Relaxed crystal structures

YAuSe2 (Pnnm), relaxed in r2SCAN+rVV10:
{"group": "Pnnm", "cell": {"a": 6.394, "b": 7.35, "c": 4.271}, "sites": [["Y", "2a", 0, 0, 0], ["Au", "2c", 0, 0.5, 0], ["Se", "4g", 0.3046, 0.3001, 0]]}

YAuSe2 (C2/m), relaxed in r2SCAN+rVV10:
{"group": "C2/m", "cell": {"a": 7.46, "b": 4.13, "c": 7.305, "beta": 94.18}, "sites": [["Y", "2a", 0, 0, 0], ["Au", "2d", 0.5, 0, 0.5], ["Se", "4i", 0.3387, 0, 0.2035]]}

YBiSe3 (Pnma), relaxed in r2SCAN+rVV10:
{"group": "Pbnm", "cell": {"a": 11.183, "b": 11.377, "c": 4.131}, "sites": [["Y", "4c", 0.329, 0.9902, 0.25], ["Bi", "4c", 0.5366, 0.3269, 0.25], ["Se", "4c", 0.8607, 0.0484, 0.25], ["Se", "4c", 0.5603, 0.8836, 0.25], ["Se", "4c", 0.2015, 0.2253, 0.25]]}

YBiSe3 (Pnma), relaxed in r2SCAN+rVV10:
{"group": "Pbnm", "cell": {"a": 11.463, "b": 11.541, "c": 3.972}, "sites": [["Bi", "4c", 0.3015, 1.0171, 0.25], ["Y", "4c", 0.5022, 0.3125, 0.25], ["Se", "4c", 0.8807, 0.0427, 0.25], ["Se", "4c", 0.5503, 0.873, 0.25], ["Se", "4c", 0.1832, 0.2232, 0.25]]}

TlYSe2 (P63/mmc), relaxed in r2SCAN+rVV10:
{"group": "P6_3/mmc", "cell": {"a": 4.129, "c": 15.463}, "sites": [["Y", "2a", 0, 0, 0], ["Tl", "2d", "1/3", "2/3", 0.75], ["Se", "4f", "1/3", "2/3", 0.103]]}

TlYSe2 (P63/mmc), relaxed in r2SCAN+rVV10:
{"group": "P6_3/mmc", "cell": {"a": 4.136, "c": 30.839}, "sites": [["Tl", "2a", 0, 0, 0], ["Tl", "2c", "1/3", "2/3", 0.25], ["Y", "4f", "2/3", "1/3", 0.1248], ["Se", "4f", "1/3", "2/3", 0.0733], ["Se", "4e", 0, 0, 0.1764]]}

YBiSe3 (Pna21), relaxed in r2SCAN+rVV10:
{"group": "Pna2_1", "cell": {"a": 7.706, "b": 7.173, "c": 10.371}, "sites": [["Bi", "4a", 0.0564, 1.005, 0.274], ["Y", "4a", 0.0197, 0.5033, -0.0219], ["Se", "4a", 0.4285, 0.1371, 0.2234], ["Se", "4a", 0.3639, 0.6447, 0.026], ["Se", "4a", 0.2819, 0.6887, 0.3925]]}

TlYSe2 (P63/mmc), relaxed in LDA:
{"group": "P6_3/mmc", "cell": {"a": 4.037, "c": 15.395}, "sites": [["Y", "2a", 0, 0, 0], ["Tl", "2b", 0, 0, 0.25], ["Se", "4f", "1/3", "2/3", 0.1036]]}

YBiSe3 (Cmc21), relaxed in LDA:
{"group": "Cmc2_1", "cell": {"a": 4.042, "b": 13.25, "c": 10.138}, "sites": [["Y", "4a", 0, -0.0029, 0], ["Bi", "4a", 0, 0.7274, 0.3244], ["Se", "4a", 0, 0.088, 0.2514], ["Se", "4a", 0, 0.3569, 0.0702], ["Se", "4a", 0, 0.3685, 0.4282]]}

YBiSe3 (Pnma), relaxed in LDA:
{"group": "Pbnm", "cell": {"a": 10.957, "b": 11.138, "c": 4.066}, "sites": [["Y", "4c", 0.3267, 0.9885, 0.25], ["Bi", "4c", 0.5315, 0.3228, 0.25], ["Se", "4c", 0.8619, 0.0489, 0.25], ["Se", "4c", 0.5604, 0.8826, 0.25], ["Se", "4c", 0.2036, 0.2258, 0.25]]}
